Relaxed crystal structures

Cu54Ag18F (P4mm), no spin, relaxed in r2SCAN:
{"group": "P4mm", "cell": {"a": 8.554, "c": 12.968}, "sites": [["F", "1a", 0, 0, 0.4641], ["Cu", "1a", 0, 0, 0.0564], ["Cu", "4e", 0.3238, 0, 0.0564], ["Cu", "4d", 0.3254, 0.3254, 0.0561], ["Cu", "1a", 0, 0, 0.2763], ["Cu", "4e", 0.3412, 0, 0.2757], ["Cu", "4d", 0.3412, 0.3412, 0.2724], ["Ag", "1a", 0, 0, 0.6324], ["Ag", "4e", 0.3325, 0, 0.5881], ["Ag", "4d", 0.3334, 0.3334, 0.5805], ["Cu", "1a", 0, 0, 0.8288], ["Cu", "4e", 0.3403, 0, 0.8339], ["Cu", "4d", 0.3426, 0.3426, 0.8444], ["Cu", "4d", 0.1642, 0.1642, 0.9404], ["Cu", "4f", 0.1618, 0.5, 0.9498], ["Cu", "1b", 0.5, 0.5, 0.9608], ["Cu", "4d", 0.1843, 0.1843, 0.7317], ["Cu", "4f", 0.1776, 0.5, 0.7254], ["Cu", "1b", 0.5, 0.5, 0.7207], ["Cu", "4d", 0.166, 0.166, 0.1718], ["Cu", "4f", 0.1648, 0.5, 0.1618], ["Cu", "1b", 0.5, 0.5, 0.1562], ["Ag", "4d", 0.182, 0.182, 0.4065], ["Ag", "4f", 0.1649, 0.5, 0.4199], ["Ag", "1b", 0.5, 0.5, 0.4185]]}

Cu3Ag (P4/nmm), relaxed in BEEF-vdW:
{"group": "P4/nmm", "origin": 2, "cell": {"a": 2.829, "c": 13.965}, "sites": [["Cu", "2c", 0.25, 0.25, 0.0562], ["Cu", "2c", 0.25, 0.25, 0.2808], ["Cu", "2c", 0.25, 0.25, 0.8317], ["Ag", "2c", 0.25, 0.25, 0.5806]]}

Cu3Ag (P4/nmm), no spin, relaxed in r2SCAN:
{"group": "P4/nmm", "origin": 2, "cell": {"a": 2.782, "c": 13.368}, "sites": [["Cu", "2c", 0.25, 0.25, 0.0559], ["Cu", "2c", 0.25, 0.25, 0.2793], ["Cu", "2c", 0.25, 0.25, 0.8327], ["Ag", "2c", 0.25, 0.25, 0.5815]]}
